Relaxed point defects in SrZrN2 (R-3m)

Each is one defect in a periodic cell, named by the atoms that it adds and removes. Nearby atoms may have rearranged, and its site needn't be the most stable one. Unless it was free, the lattice is the bulk crystal's, which may come from another functional.

One Sr vacancy (N30Sr14Zr15), relaxed in r2SCAN:
59
Lattice="-5.0592 8.7629 0 8.4321 -0.9737 -5.917 13.4913 -11.6838 -17.751" pbc="T T T"
N 18.559 -8.759 -21.893
N 16.864 -5.89 -21.778
N 15.137 -2.895 -21.774
Zr 18.545 -10.725 -20.692
Zr 16.846 -7.792 -20.692
Zr 15.205 -4.85 -20.724
N 16.822 -9.756 -19.507
N 15.155 -6.848 -19.498
N 13.455 -3.899 -19.498
Sr 13.469 -5.855 -17.762
Sr 11.868 -8.862 -17.747
Sr 15.091 -8.899 -17.745
Sr 11.638 -2.929 -17.747
N 13.487 -7.814 -15.971
N 11.762 -4.872 -15.986
N 10.156 -1.925 -15.851
Zr 11.778 -6.827 -14.794
Zr 10.085 -3.891 -14.806
Zr 13.487 -3.889 -14.805
Zr 8.433 -1 -14.8
N 10.135 -5.859 -13.588
N 13.505 -5.829 -13.617
N 8.429 -2.926 -13.595
N 11.846 -2.922 -13.58
N 6.735 0.025 -13.581
N 10.124 0.026 -13.578
Sr 8.418 -4.896 -11.818
Sr 11.826 -4.859 -11.849
Sr 6.717 -1.946 -11.832
Sr 10.147 -1.948 -11.836
Sr 5.038 0.964 -11.819
Sr 8.446 1.002 -11.85
N 6.74 -3.921 -10.09
N 10.129 -3.92 -10.087
N 5.018 -0.973 -10.088
N 8.436 -0.969 -10.073
N 3.359 1.935 -10.051
N 6.729 1.964 -10.08
Zr 6.746 -5.842 -8.875
Zr 8.431 -2.895 -8.868
Zr 3.377 -0.006 -8.863
Zr 6.779 -0.004 -8.862
Zr 5.086 2.933 -8.874
N 6.708 -1.969 -7.817
N 5.102 0.977 -7.682
N 3.377 3.92 -7.697
Sr 5.227 -0.965 -5.921
Sr 3.395 1.961 -5.906
Sr 1.773 5.005 -5.923
Sr 4.997 4.968 -5.921
N 3.409 0.004 -4.17
N 1.709 2.954 -4.17
N 0.042 5.861 -4.161
Zr 0.018 3.897 -2.976
Zr -1.681 6.83 -2.976
Zr 1.659 0.955 -2.944
N 1.728 -1 -1.894
N 0 1.995 -1.89
N -1.694 4.865 -1.775
